Relaxed structures from a DFT study of the Al adatom on Li-terminated L12 Al3Li(100)

They can include metastable forms and reference structures, such as a clean host or a free molecule. Learned potentials proposed many of the starting structures, and made any amorphous part.

The clean face (7 Al and 3 Li atoms), relaxed in r2SCAN with the first 4 atoms held:
10
Lattice="4.001 0 0 0 4.001 0 0 0 23" pbc="T T F"
Li 0 0 6.5
Al 2.001 2.001 6.5
Al 2.001 0 8.501
Al 0 2.001 8.501
Li 0 0 10.537
Al 2.001 2.001 10.57
Al 2.001 0 12.605
Al 0 2.001 12.605
Al 0 0 14.435
Li 2 2 14.891

A slab (56 Al and 24 Li atoms), relaxed in r2SCAN with the first 32 atoms held:
80
Lattice="8.0019 -8.0019 0 8.0019 8.0019 0 0 0 23" pbc="T T F"
Al 6.002 -6.002 6.5
Li 4.001 -4.001 6.5
Li 8.002 -4.001 6.5
Al 2.001 -2.001 6.5
Al 6.002 -2.001 6.5
Al 10.002 -2.001 6.5
Li 0 0 6.5
Li 4.001 0 6.5
Li 8.002 0 6.5
Li 12.003 0 6.5
Al 2.001 2.001 6.5
Al 6.002 2.001 6.5
Al 10.002 2.001 6.5
Li 4.001 4.001 6.5
Li 8.002 4.001 6.5
Al 6.002 6.002 6.5
Al 8.002 -6.002 8.501
Al 6.002 -4.001 8.501
Al 10.002 -4.001 8.501
Al 4.001 -2.001 8.501
Al 8.002 -2.001 8.501
Al 12.003 -2.001 8.501
Al 2.001 0 8.501
Al 6.002 0 8.501
Al 10.002 0 8.501
Al 14.003 0 8.501
Al 4.001 2.001 8.501
Al 8.002 2.001 8.501
Al 12.003 2.001 8.501
Al 6.002 4.001 8.501
Al 10.002 4.001 8.501
Al 8.002 6.002 8.501
Li 4.001 -4.001 10.521
Li 8.002 -4.001 10.521
Li 0 0 10.521
Li 4.001 0 10.521
Li 8.002 0 10.521
Li 12.003 0 10.521
Li 4.001 4.001 10.521
Li 8.002 4.001 10.521
Al 6.002 -6.002 10.566
Al 2.001 -2.001 10.566
Al 6.002 -2.001 10.566
Al 10.002 -2.001 10.566
Al 2.001 2.001 10.566
Al 6.002 2.001 10.566
Al 10.002 2.001 10.566
Al 6.002 6.002 10.566
Al 8.002 -6.002 12.585
Al 6.002 -4.001 12.585
Al 10.002 -4.001 12.585
Al 4.001 -2.001 12.585
Al 8.002 -2.001 12.585
Al 12.003 -2.001 12.585
Al 2.001 0 12.585
Al 6.002 0 12.585
Al 10.002 0 12.585
Al 14.003 0 12.585
Al 4.001 2.001 12.585
Al 8.002 2.001 12.585
Al 12.003 2.001 12.585
Al 6.002 4.001 12.585
Al 10.002 4.001 12.585
Al 8.002 6.002 12.585
Al 4.001 -4.001 14.418
Al 8.002 -4.001 14.418
Al 0 0 14.418
Al 4.001 0 14.418
Al 8.002 0 14.418
Al 12.003 0 14.418
Al 4.001 4.001 14.418
Al 8.002 4.001 14.418
Li 6.002 -6.002 14.861
Li 2.001 -2.001 14.861
Li 6.002 -2.001 14.861
Li 10.002 -2.001 14.861
Li 2.001 2.001 14.861
Li 6.002 2.001 14.861
Li 10.002 2.001 14.861
Li 6.002 6.002 14.861

A slab (57 Al and 24 Li atoms), relaxed in r2SCAN with the first 32 atoms held:
81
Lattice="8.0019 -8.0019 0 8.0019 8.0019 0 0 0 23" pbc="T T F"
Al 6.002 -6.002 6.5
Li 4.001 -4.001 6.5
Li 8.002 -4.001 6.5
Al 2.001 -2.001 6.5
Al 6.002 -2.001 6.5
Al 10.002 -2.001 6.5
Li 0 0 6.5
Li 4.001 0 6.5
Li 8.002 0 6.5
Li 12.003 0 6.5
Al 2.001 2.001 6.5
Al 6.002 2.001 6.5
Al 10.002 2.001 6.5
Li 4.001 4.001 6.5
Li 8.002 4.001 6.5
Al 6.002 6.002 6.5
Al 8.002 -6.002 8.501
Al 6.002 -4.001 8.501
Al 10.002 -4.001 8.501
Al 4.001 -2.001 8.501
Al 8.002 -2.001 8.501
Al 12.003 -2.001 8.501
Al 2.001 0 8.501
Al 6.002 0 8.501
Al 10.002 0 8.501
Al 14.003 0 8.501
Al 4.001 2.001 8.501
Al 8.002 2.001 8.501
Al 12.003 2.001 8.501
Al 6.002 4.001 8.501
Al 10.002 4.001 8.501
Al 8.002 6.002 8.501
Al 6.002 -5.985 10.547
Li 8.013 -4.006 10.529
Al 6.002 -2.015 10.548
Li 0.004 0.003 10.516
Li 3.997 -0.007 10.525
Li 8.007 -0.007 10.526
Li 11.999 0.002 10.516
Li 3.999 3.997 10.514
Li 8.005 3.997 10.514
Li 11.993 3.996 10.529
Al 10.005 -2.015 10.567
Al 2.009 2.005 10.576
Al 6.002 1.989 10.558
Al 9.995 2.005 10.576
Al 6.002 6.002 10.558
Al 10 5.988 10.567
Al 14.004 0.025 12.538
Al 6.003 3.994 12.53
Al 8.009 -6.012 12.601
Al 6.002 -4.012 12.599
Al 3.988 -2.018 12.587
Al 8.017 -2.019 12.587
Al 11.999 -2.011 12.564
Al 1.984 -0.01 12.597
Al 6.002 -0.021 12.579
Al 10.02 -0.01 12.597
Al 4.005 2.011 12.606
Al 7.999 2.011 12.606
Al 11.997 1.989 12.601
Al 8.008 5.991 12.564
Al 10.052 -4.009 12.652
Al 9.954 3.993 12.652
Al 8.004 -4.011 14.435
Al 3.991 -0.024 14.416
Al 8.014 -0.025 14.416
Al 12.002 3.991 14.435
Al 12.023 -0.016 14.461
Al 15.986 -0.016 14.461
Al 4.125 4.027 14.516
Al 7.879 4.026 14.516
Al 14.004 -1.89 14.558
Li 6.002 1.88 14.742
Li 6.002 -5.977 14.858
Li 6.002 -2.01 14.864
Li 9.988 -2.018 14.852
Li 2.024 2.003 14.876
Li 9.981 2.003 14.875
Li 10.018 5.984 14.852
Li 6.002 4.304 16.6

A slab (57 Al and 24 Li atoms), relaxed in r2SCAN with the first 32 atoms held:
81
Lattice="8.0019 -8.0019 0 8.0019 8.0019 0 0 0 23" pbc="T T F"
Al 6.002 -6.002 6.5
Li 4.001 -4.001 6.5
Li 8.002 -4.001 6.5
Al 2.001 -2.001 6.5
Al 6.002 -2.001 6.5
Al 10.002 -2.001 6.5
Li 0 0 6.5
Li 4.001 0 6.5
Li 8.002 0 6.5
Li 12.003 0 6.5
Al 2.001 2.001 6.5
Al 6.002 2.001 6.5
Al 10.002 2.001 6.5
Li 4.001 4.001 6.5
Li 8.002 4.001 6.5
Al 6.002 6.002 6.5
Al 8.002 -6.002 8.501
Al 6.002 -4.001 8.501
Al 10.002 -4.001 8.501
Al 4.001 -2.001 8.501
Al 8.002 -2.001 8.501
Al 12.003 -2.001 8.501
Al 2.001 0 8.501
Al 6.002 0 8.501
Al 10.002 0 8.501
Al 14.003 0 8.501
Al 4.001 2.001 8.501
Al 8.002 2.001 8.501
Al 12.003 2.001 8.501
Al 6.002 4.001 8.501
Al 10.002 4.001 8.501
Al 8.002 6.002 8.501
Li 4.007 -4.001 10.511
Li 8.018 -4.001 10.546
Li 11.987 -4.001 10.546
Li 0.003 -0.004 10.512
Li 3.998 -0.004 10.512
Li 8.005 0.004 10.512
Li 12 0.004 10.512
Al 10.002 2.023 10.544
Li 7.996 4.001 10.511
Al 10.003 5.979 10.544
Al 6.011 -5.989 10.558
Al 6.011 -2.012 10.558
Al 10.003 -1.99 10.58
Al 2.001 1.99 10.58
Al 5.992 2.013 10.558
Al 5.992 5.99 10.558
Al 6.002 0 12.545
Al 14.004 0 12.545
Al 8.004 -6.014 12.587
Al 6.028 -4.001 12.626
Al 10.003 -4.001 12.649
Al 4.017 -2.031 12.563
Al 8.004 -1.987 12.587
Al 12.001 -1.987 12.587
Al 2.001 -0.034 12.561
Al 10.003 0.034 12.561
Al 3.999 1.988 12.587
Al 7.986 2.032 12.563
Al 12.019 2.032 12.563
Al 5.975 4.001 12.626
Al 10.003 4.001 12.594
Al 7.986 5.97 12.563
Al 4.002 -4.001 14.435
Al 4.037 -0.055 14.383
Al 7.966 0.056 14.383
Al 12.039 0.056 14.383
Al 8.002 4.001 14.435
Al 7.967 7.947 14.383
Al 8.018 -4.001 14.463
Al 11.987 -4.001 14.463
Li 10.003 -1.729 14.724
Li 2.001 1.729 14.724
Li 2.001 -2 14.869
Li 6.007 -1.988 14.855
Li 13.998 -1.988 14.854
Li 5.996 1.988 14.855
Li 10.003 2.001 14.869
Li 14.009 1.988 14.855
Al 10.003 -4.001 16.142

A slab (57 Al and 24 Li atoms), relaxed in r2SCAN with the first 32 atoms held:
81
Lattice="8.0019 -8.0019 0 8.0019 8.0019 0 0 0 23" pbc="T T F"
Al 6.002 -6.002 6.5
Li 4.001 -4.001 6.5
Li 8.002 -4.001 6.5
Al 2.001 -2.001 6.5
Al 6.002 -2.001 6.5
Al 10.002 -2.001 6.5
Li 0 0 6.5
Li 4.001 0 6.5
Li 8.002 0 6.5
Li 12.003 0 6.5
Al 2.001 2.001 6.5
Al 6.002 2.001 6.5
Al 10.002 2.001 6.5
Li 4.001 4.001 6.5
Li 8.002 4.001 6.5
Al 6.002 6.002 6.5
Al 8.002 -6.002 8.501
Al 6.002 -4.001 8.501
Al 10.002 -4.001 8.501
Al 4.001 -2.001 8.501
Al 8.002 -2.001 8.501
Al 12.003 -2.001 8.501
Al 2.001 0 8.501
Al 6.002 0 8.501
Al 10.002 0 8.501
Al 14.003 0 8.501
Al 4.001 2.001 8.501
Al 8.002 2.001 8.501
Al 12.003 2.001 8.501
Al 6.002 4.001 8.501
Al 10.002 4.001 8.501
Al 8.002 6.002 8.501
Li 4.007 -4.005 10.526
Li 8.006 -4.011 10.529
Al 6.015 -2 10.548
Al 9.985 -2 10.547
Li 0.004 0.003 10.514
Li 4.007 0.005 10.525
Li 8.007 0.011 10.529
Li 11.999 0.004 10.516
Li 3.998 3.998 10.516
Li 8.006 3.999 10.514
Al 6.014 -6.004 10.567
Al 2.011 -2 10.558
Al 14.002 -2 10.559
Al 1.995 1.993 10.576
Al 6.015 2.004 10.567
Al 9.997 2.009 10.576
Al 11.975 -1.999 12.538
Al 8.007 6.003 12.53
Al 6.018 -4.014 12.587
Al 10.012 -4.006 12.6
Al 4.02 -1.999 12.579
Al 8.011 -2 12.6
Al 1.989 -0.002 12.605
Al 6.018 0.015 12.587
Al 10.012 0.007 12.601
Al 14.012 0.006 12.565
Al 4.01 2.019 12.597
Al 12.011 1.984 12.598
Al 6.011 3.998 12.565
Al 9.99 4.006 12.606
Al 8.008 -6.049 12.652
Al 8.009 2.051 12.652
Al 4.023 -4.011 14.416
Al 8.01 -4.002 14.435
Al 4.024 0.013 14.416
Al 8.01 0.003 14.434
Al 12.016 -3.981 14.461
Al 12.016 -0.017 14.462
Al 7.974 4.127 14.516
Al 7.974 7.88 14.516
Al 13.89 -1.999 14.558
Li 2.119 -1.998 14.743
Li 6.017 -5.985 14.852
Li 6.01 -2 14.864
Li 9.975 -2 14.857
Li 1.995 1.978 14.876
Li 6.018 1.987 14.854
Li 9.998 2.025 14.876
Li 7.696 6.003 16.599

A slab (57 Al and 24 Li atoms), relaxed in r2SCAN with the first 32 atoms held:
81
Lattice="8.0019 -8.0019 0 8.0019 8.0019 0 0 0 23" pbc="T T F"
Al 6.002 -6.002 6.5
Li 4.001 -4.001 6.5
Li 8.002 -4.001 6.5
Al 2.001 -2.001 6.5
Al 6.002 -2.001 6.5
Al 10.002 -2.001 6.5
Li 0 0 6.5
Li 4.001 0 6.5
Li 8.002 0 6.5
Li 12.003 0 6.5
Al 2.001 2.001 6.5
Al 6.002 2.001 6.5
Al 10.002 2.001 6.5
Li 4.001 4.001 6.5
Li 8.002 4.001 6.5
Al 6.002 6.002 6.5
Al 8.002 -6.002 8.501
Al 6.002 -4.001 8.501
Al 10.002 -4.001 8.501
Al 4.001 -2.001 8.501
Al 8.002 -2.001 8.501
Al 12.003 -2.001 8.501
Al 2.001 0 8.501
Al 6.002 0 8.501
Al 10.002 0 8.501
Al 14.003 0 8.501
Al 4.001 2.001 8.501
Al 8.002 2.001 8.501
Al 12.003 2.001 8.501
Al 6.002 4.001 8.501
Al 10.002 4.001 8.501
Al 8.002 6.002 8.501
Li 11.956 -3.968 10.489
Li 3.986 -0.015 10.455
Li 8.035 -0.048 10.489
Li 15.985 0.017 10.528
Al 5.983 1.982 10.46
Li 8.011 4.01 10.455
Li 12.02 3.981 10.528
Al 9.957 5.956 10.543
Al 6.009 -5.994 10.604
Al 9.975 -5.978 10.567
Li 8.01 -3.993 10.586
Al 6.025 -2.028 10.567
Al 10.01 -1.993 10.622
Al 14.008 -1.958 10.575
Li 12.01 0.007 10.578
Al 10.045 2.005 10.575
Al 8.001 1.968 12.333
Al 5.969 4 12.332
Al 3.995 -1.961 12.437
Al 2.04 -0.007 12.437
Al 5.973 0.001 12.448
Al 4.003 1.972 12.448
Al 9.896 3.971 12.633
Al 7.972 5.895 12.632
Al 8.045 -6.052 12.687
Al 5.951 -3.958 12.688
Al 10.101 -4.015 12.685
Al 12.033 -2.066 12.688
Al 7.988 -1.903 12.685
Al 9.938 0.029 12.687
Al 14.088 -0.01 12.667
Al 11.994 2.085 12.667
Al 8.028 -3.976 14.424
Al 12.022 0.018 14.409
Al 7.532 3.531 14.392
Al 3.814 -3.689 14.501
Al 0.312 -0.187 14.501
Al 7.671 0.486 14.548
Al 4.49 3.668 14.549
Li 5.983 -1.854 14.83
Al 3.08 -0.922 14.772
Al 4.955 0.953 14.773
Li 2.148 1.981 14.83
Li 6.024 -5.981 14.862
Li 10.022 -1.981 14.868
Li 10.012 2.064 14.865
Li 6.065 6.012 14.866
Li 9.236 5.234 15.486
Li 6.44 2.429 16.533

A slab (57 Al and 24 Li atoms), relaxed in r2SCAN with the first 32 atoms held:
81
Lattice="8.0019 -8.0019 0 8.0019 8.0019 0 0 0 23" pbc="T T F"
Al 6.002 -6.002 6.5
Li 4.001 -4.001 6.5
Li 8.002 -4.001 6.5
Al 2.001 -2.001 6.5
Al 6.002 -2.001 6.5
Al 10.002 -2.001 6.5
Li 0 0 6.5
Li 4.001 0 6.5
Li 8.002 0 6.5
Li 12.003 0 6.5
Al 2.001 2.001 6.5
Al 6.002 2.001 6.5
Al 10.002 2.001 6.5
Li 4.001 4.001 6.5
Li 8.002 4.001 6.5
Al 6.002 6.002 6.5
Al 8.002 -6.002 8.501
Al 6.002 -4.001 8.501
Al 10.002 -4.001 8.501
Al 4.001 -2.001 8.501
Al 8.002 -2.001 8.501
Al 12.003 -2.001 8.501
Al 2.001 0 8.501
Al 6.002 0 8.501
Al 10.002 0 8.501
Al 14.003 0 8.501
Al 4.001 2.001 8.501
Al 8.002 2.001 8.501
Al 12.003 2.001 8.501
Al 6.002 4.001 8.501
Al 10.002 4.001 8.501
Al 8.002 6.002 8.501
Li 7.998 -4 10.514
Li 4.004 -0.005 10.516
Li 7.997 -0.012 10.529
Li 11.997 -0.007 10.526
Al 6.018 1.998 10.547
Al 9.989 1.998 10.548
Li 4.005 4.004 10.516
Li 7.997 4.01 10.529
Li 11.996 4.004 10.526
Li 7.998 7.998 10.514
Al 6.006 -2.01 10.575
Al 9.989 -2.005 10.567
Al 2.002 1.998 10.559
Al 13.992 1.998 10.558
Al 6.007 6.008 10.576
Al 9.989 6.002 10.567
Al 7.997 -6.005 12.53
Al 4.028 1.997 12.538
Al 6.013 -4.008 12.605
Al 9.994 -3.999 12.565
Al 3.992 -1.986 12.598
Al 11.995 -2.021 12.598
Al 1.992 -0.008 12.565
Al 5.991 -0.01 12.601
Al 9.986 -0.018 12.587
Al 14.015 0 12.606
Al 7.993 1.997 12.6
Al 11.983 1.996 12.579
Al 5.992 4.004 12.601
Al 9.985 4.011 12.587
Al 7.995 -2.054 12.652
Al 7.995 6.046 12.652
Al 7.994 -0.007 14.434
Al 11.979 -0.016 14.417
Al 7.993 3.999 14.435
Al 11.98 4.007 14.415
Al 8.03 -7.883 14.516
Al 8.03 -4.129 14.517
Al 3.987 0.015 14.463
Al 3.989 3.979 14.461
Al 2.115 1.997 14.559
Li 13.885 1.996 14.742
Li 6.005 -2.028 14.877
Li 9.987 -1.99 14.853
Li 14.008 -1.98 14.876
Li 6.028 1.996 14.858
Li 9.994 1.997 14.864
Li 9.987 5.983 14.853
Li 8.308 -6.006 16.597

A slab (57 Al and 24 Li atoms), relaxed in r2SCAN with the first 32 atoms held:
81
Lattice="8.0019 -8.0019 0 8.0019 8.0019 0 0 0 23" pbc="T T F"
Al 6.002 -6.002 6.5
Li 4.001 -4.001 6.5
Li 8.002 -4.001 6.5
Al 2.001 -2.001 6.5
Al 6.002 -2.001 6.5
Al 10.002 -2.001 6.5
Li 0 0 6.5
Li 4.001 0 6.5
Li 8.002 0 6.5
Li 12.003 0 6.5
Al 2.001 2.001 6.5
Al 6.002 2.001 6.5
Al 10.002 2.001 6.5
Li 4.001 4.001 6.5
Li 8.002 4.001 6.5
Al 6.002 6.002 6.5
Al 8.002 -6.002 8.501
Al 6.002 -4.001 8.501
Al 10.002 -4.001 8.501
Al 4.001 -2.001 8.501
Al 8.002 -2.001 8.501
Al 12.003 -2.001 8.501
Al 2.001 0 8.501
Al 6.002 0 8.501
Al 10.002 0 8.501
Al 14.003 0 8.501
Al 4.001 2.001 8.501
Al 8.002 2.001 8.501
Al 12.003 2.001 8.501
Al 6.002 4.001 8.501
Al 10.002 4.001 8.501
Al 8.002 6.002 8.501
Li 3.996 -3.99 10.529
Li 7.995 -3.995 10.525
Li 11.998 -3.997 10.514
Li 3.996 -0.001 10.514
Li 8.005 -0.003 10.516
Li 11.998 -0.009 10.529
Li 15.997 -0.003 10.526
Al 10.019 2.002 10.548
Al 13.989 2.002 10.548
Li 8.005 4.007 10.516
Al 9.991 -6 10.558
Al 2.005 -1.99 10.575
Al 5.987 -1.996 10.567
Al 10.007 -2.007 10.576
Al 13.989 -2.001 10.567
Al 6.003 2.003 10.559
Al 3.995 2.004 12.531
Al 8.029 2.004 12.538
Al 7.981 -5.998 12.579
Al 5.983 -3.984 12.587
Al 10.013 -4.002 12.606
Al 7.992 -1.98 12.598
Al 2.011 0.007 12.606
Al 5.992 -0.002 12.564
Al 9.992 -0.003 12.601
Al 13.985 -0.011 12.588
Al 11.992 2.003 12.6
Al 5.992 4.01 12.565
Al 9.992 4.01 12.601
Al 7.992 5.987 12.597
Al 11.995 -2.046 12.652
Al 3.993 -1.948 12.652
Al 7.977 -3.987 14.416
Al 11.993 0.001 14.435
Al 15.98 -0.008 14.416
Al 11.993 4.007 14.435
Al 7.987 0.022 14.462
Al 4.028 0.128 14.516
Al 4.027 3.881 14.516
Al 7.989 3.987 14.462
Al 6.115 2.005 14.558
Li 9.881 -5.998 14.744
Li 2.004 -1.973 14.876
Li 5.984 -2.013 14.853
Li 10.005 -2.022 14.877
Li 13.987 -1.982 14.853
Li 10.028 2.003 14.858
Li 13.993 2.003 14.864
Li 4.307 2.004 16.597

A slab (57 Al and 24 Li atoms), relaxed in r2SCAN with the first 32 atoms held:
81
Lattice="8.0019 -8.0019 0 8.0019 8.0019 0 0 0 23" pbc="T T F"
Al 6.002 -6.002 6.5
Li 4.001 -4.001 6.5
Li 8.002 -4.001 6.5
Al 2.001 -2.001 6.5
Al 6.002 -2.001 6.5
Al 10.002 -2.001 6.5
Li 0 0 6.5
Li 4.001 0 6.5
Li 8.002 0 6.5
Li 12.003 0 6.5
Al 2.001 2.001 6.5
Al 6.002 2.001 6.5
Al 10.002 2.001 6.5
Li 4.001 4.001 6.5
Li 8.002 4.001 6.5
Al 6.002 6.002 6.5
Al 8.002 -6.002 8.501
Al 6.002 -4.001 8.501
Al 10.002 -4.001 8.501
Al 4.001 -2.001 8.501
Al 8.002 -2.001 8.501
Al 12.003 -2.001 8.501
Al 2.001 0 8.501
Al 6.002 0 8.501
Al 10.002 0 8.501
Al 14.003 0 8.501
Al 4.001 2.001 8.501
Al 8.002 2.001 8.501
Al 12.003 2.001 8.501
Al 6.002 4.001 8.501
Al 10.002 4.001 8.501
Al 8.002 6.002 8.501
Li 7.998 -7.998 10.514
Li 4.004 -4.004 10.516
Li 7.997 -4.011 10.529
Li 11.996 -4.005 10.526
Al 6.018 -2 10.547
Al 9.987 -2 10.548
Li 4.003 0.004 10.516
Li 7.996 0.011 10.529
Li 11.996 0.005 10.526
Li 7.997 3.999 10.514
Al 9.988 -6.004 10.567
Al 2.001 -2 10.558
Al 13.991 -2 10.558
Al 6.005 2.01 10.576
Al 9.988 2.004 10.567
Al 14.007 1.993 10.576
Al 4.026 -1.999 12.538
Al 7.994 6.003 12.529
Al 5.99 -4.006 12.6
Al 9.983 -4.014 12.587
Al 7.991 -1.999 12.6
Al 11.981 -1.999 12.579
Al 1.989 0.005 12.565
Al 5.99 0.008 12.6
Al 9.983 0.015 12.587
Al 14.013 -0.003 12.606
Al 3.99 1.984 12.597
Al 11.992 2.019 12.597
Al 6.011 4.006 12.606
Al 9.991 3.997 12.565
Al 7.994 -6.05 12.653
Al 7.993 2.051 12.652
Al 7.991 -4.002 14.435
Al 11.977 -4.011 14.416
Al 7.991 0.004 14.435
Al 11.977 0.013 14.416
Al 3.986 -3.981 14.461
Al 3.985 -0.017 14.461
Al 8.027 4.128 14.517
Al 8.027 7.878 14.517
Al 2.11 -1.999 14.558
Li 13.882 -1.999 14.742
Li 9.985 -5.986 14.853
Li 6.027 -1.999 14.858
Li 9.991 -1.999 14.863
Li 6.003 2.026 14.876
Li 9.984 1.987 14.852
Li 14.006 1.977 14.876
Li 8.306 6.002 16.601

A slab (57 Al and 24 Li atoms), relaxed in r2SCAN with the first 32 atoms held:
81
Lattice="8.0019 -8.0019 0 8.0019 8.0019 0 0 0 23" pbc="T T F"
Al 6.002 -6.002 6.5
Li 4.001 -4.001 6.5
Li 8.002 -4.001 6.5
Al 2.001 -2.001 6.5
Al 6.002 -2.001 6.5
Al 10.002 -2.001 6.5
Li 0 0 6.5
Li 4.001 0 6.5
Li 8.002 0 6.5
Li 12.003 0 6.5
Al 2.001 2.001 6.5
Al 6.002 2.001 6.5
Al 10.002 2.001 6.5
Li 4.001 4.001 6.5
Li 8.002 4.001 6.5
Al 6.002 6.002 6.5
Al 8.002 -6.002 8.501
Al 6.002 -4.001 8.501
Al 10.002 -4.001 8.501
Al 4.001 -2.001 8.501
Al 8.002 -2.001 8.501
Al 12.003 -2.001 8.501
Al 2.001 0 8.501
Al 6.002 0 8.501
Al 10.002 0 8.501
Al 14.003 0 8.501
Al 4.001 2.001 8.501
Al 8.002 2.001 8.501
Al 12.003 2.001 8.501
Al 6.002 4.001 8.501
Al 10.002 4.001 8.501
Al 8.002 6.002 8.501
Li 7.995 -4.007 10.525
Al 2.017 -2.002 10.547
Al 5.987 -2.002 10.548
Li 0.003 0.003 10.516
Li 3.996 0.009 10.529
Li 7.995 0.004 10.525
Li 11.999 0.001 10.514
Li 3.997 3.997 10.514
Li 8.005 3.996 10.516
Li 11.998 3.989 10.529
Al 10.007 -5.995 10.576
Al 9.991 -2.002 10.558
Al 5.988 2.002 10.567
Al 10.007 1.991 10.575
Al 13.99 1.996 10.567
Al 6.002 6 10.559
Al 11.997 -2.003 12.53
Al 8.028 5.999 12.538
Al 7.992 -6.021 12.597
Al 5.984 -4.018 12.587
Al 10.013 -4 12.605
Al 3.991 -2.003 12.6
Al 7.981 -2.003 12.579
Al 1.99 0.004 12.601
Al 5.983 0.012 12.587
Al 10.013 -0.006 12.605
Al 13.994 0.002 12.565
Al 7.992 2.015 12.598
Al 5.992 3.994 12.565
Al 9.992 3.992 12.601
Al 11.995 1.949 12.652
Al 3.993 2.047 12.652
Al 7.978 -4.015 14.416
Al 3.991 -0.001 14.435
Al 7.978 0.008 14.416
Al 11.993 3.995 14.435
Al 12.029 -3.88 14.516
Al 12.029 -0.127 14.516
Al 7.988 4.017 14.462
Al 7.988 7.981 14.461
Al 6.114 5.998 14.558
Li 9.883 -2.003 14.74
Li 10.006 -5.981 14.876
Li 2.026 -2.003 14.858
Li 5.992 -2.004 14.864
Li 5.984 1.984 14.853
Li 10.006 1.974 14.876
Li 13.986 2.012 14.852
Li 12.306 -2.003 16.596

A slab (112 Al and 48 Li atoms), relaxed in r2SCAN with the first 64 atoms held:
160
Lattice="16.0039 0 0 0 16.0039 0 0 0 23" pbc="T T F"
Li 0 0 6.5
Li 4.001 0 6.5
Li 8.002 0 6.5
Li 12.003 0 6.5
Al 2.001 2.001 6.5
Al 6.002 2.001 6.5
Al 10.002 2.001 6.5
Al 14.003 2.001 6.5
Li 0 4.001 6.5
Li 4.001 4.001 6.5
Li 8.002 4.001 6.5
Li 12.003 4.001 6.5
Al 2.001 6.002 6.5
Al 6.002 6.002 6.5
Al 10.002 6.002 6.5
Al 14.003 6.002 6.5
Li 0 8.002 6.5
Li 4.001 8.002 6.5
Li 8.002 8.002 6.5
Li 12.003 8.002 6.5
Al 2.001 10.002 6.5
Al 6.002 10.002 6.5
Al 10.002 10.002 6.5
Al 14.003 10.002 6.5
Li 0 12.003 6.5
Li 4.001 12.003 6.5
Li 8.002 12.003 6.5
Li 12.003 12.003 6.5
Al 2.001 14.003 6.5
Al 6.002 14.003 6.5
Al 10.002 14.003 6.5
Al 14.003 14.003 6.5
Al 2.001 0 8.501
Al 6.002 0 8.501
Al 10.002 0 8.501
Al 14.003 0 8.501
Al 0 2.001 8.501
Al 4.001 2.001 8.501
Al 8.002 2.001 8.501
Al 12.003 2.001 8.501
Al 2.001 4.001 8.501
Al 6.002 4.001 8.501
Al 10.002 4.001 8.501
Al 14.003 4.001 8.501
Al 0 6.002 8.501
Al 4.001 6.002 8.501
Al 8.002 6.002 8.501
Al 12.003 6.002 8.501
Al 2.001 8.002 8.501
Al 6.002 8.002 8.501
Al 10.002 8.002 8.501
Al 14.003 8.002 8.501
Al 0 10.002 8.501
Al 4.001 10.002 8.501
Al 8.002 10.002 8.501
Al 12.003 10.002 8.501
Al 2.001 12.003 8.501
Al 6.002 12.003 8.501
Al 10.002 12.003 8.501
Al 14.003 12.003 8.501
Al 0 14.003 8.501
Al 4.001 14.003 8.501
Al 8.002 14.003 8.501
Al 12.003 14.003 8.501
Li 0 0 10.521
Li 4.001 0 10.521
Li 8.002 0 10.521
Li 12.003 0 10.521
Li 0 4.001 10.521
Li 4.001 4.001 10.521
Li 8.002 4.001 10.521
Li 12.003 4.001 10.521
Li 0 8.002 10.521
Li 4.001 8.002 10.521
Li 8.002 8.002 10.521
Li 12.003 8.002 10.521
Li 0 12.003 10.521
Li 4.001 12.003 10.521
Li 8.002 12.003 10.521
Li 12.003 12.003 10.521
Al 2.001 2.001 10.566
Al 6.002 2.001 10.566
Al 10.002 2.001 10.566
Al 14.003 2.001 10.566
Al 2.001 6.002 10.566
Al 6.002 6.002 10.566
Al 10.002 6.002 10.566
Al 14.003 6.002 10.566
Al 2.001 10.002 10.566
Al 6.002 10.002 10.566
Al 10.002 10.002 10.566
Al 14.003 10.002 10.566
Al 2.001 14.003 10.566
Al 6.002 14.003 10.566
Al 10.002 14.003 10.566
Al 14.003 14.003 10.566
Al 2.001 0 12.585
Al 6.002 0 12.585
Al 10.002 0 12.585
Al 14.003 0 12.585
Al 0 2.001 12.585
Al 4.001 2.001 12.585
Al 8.002 2.001 12.585
Al 12.003 2.001 12.585
Al 2.001 4.001 12.585
Al 6.002 4.001 12.585
Al 10.002 4.001 12.585
Al 14.003 4.001 12.585
Al 0 6.002 12.585
Al 4.001 6.002 12.585
Al 8.002 6.002 12.585
Al 12.003 6.002 12.585
Al 2.001 8.002 12.585
Al 6.002 8.002 12.585
Al 10.002 8.002 12.585
Al 14.003 8.002 12.585
Al 0 10.002 12.585
Al 4.001 10.002 12.585
Al 8.002 10.002 12.585
Al 12.003 10.002 12.585
Al 2.001 12.003 12.585
Al 6.002 12.003 12.585
Al 10.002 12.003 12.585
Al 14.003 12.003 12.585
Al 0 14.003 12.585
Al 4.001 14.003 12.585
Al 8.002 14.003 12.585
Al 12.003 14.003 12.585
Al 0 0 14.418
Al 4.001 0 14.418
Al 8.002 0 14.418
Al 12.003 0 14.418
Al 0 4.001 14.418
Al 4.001 4.001 14.418
Al 8.002 4.001 14.418
Al 12.003 4.001 14.418
Al 0 8.002 14.418
Al 4.001 8.002 14.418
Al 8.002 8.002 14.418
Al 12.003 8.002 14.418
Al 0 12.003 14.418
Al 4.001 12.003 14.418
Al 8.002 12.003 14.418
Al 12.003 12.003 14.418
Li 2.001 2.001 14.861
Li 6.002 2.001 14.861
Li 10.002 2.001 14.861
Li 14.003 2.001 14.861
Li 2.001 6.002 14.861
Li 6.002 6.002 14.861
Li 10.002 6.002 14.861
Li 14.003 6.002 14.861
Li 2.001 10.002 14.861
Li 6.002 10.002 14.861
Li 10.002 10.002 14.861
Li 14.003 10.002 14.861
Li 2.001 14.003 14.861
Li 6.002 14.003 14.861
Li 10.002 14.003 14.861
Li 14.003 14.003 14.861
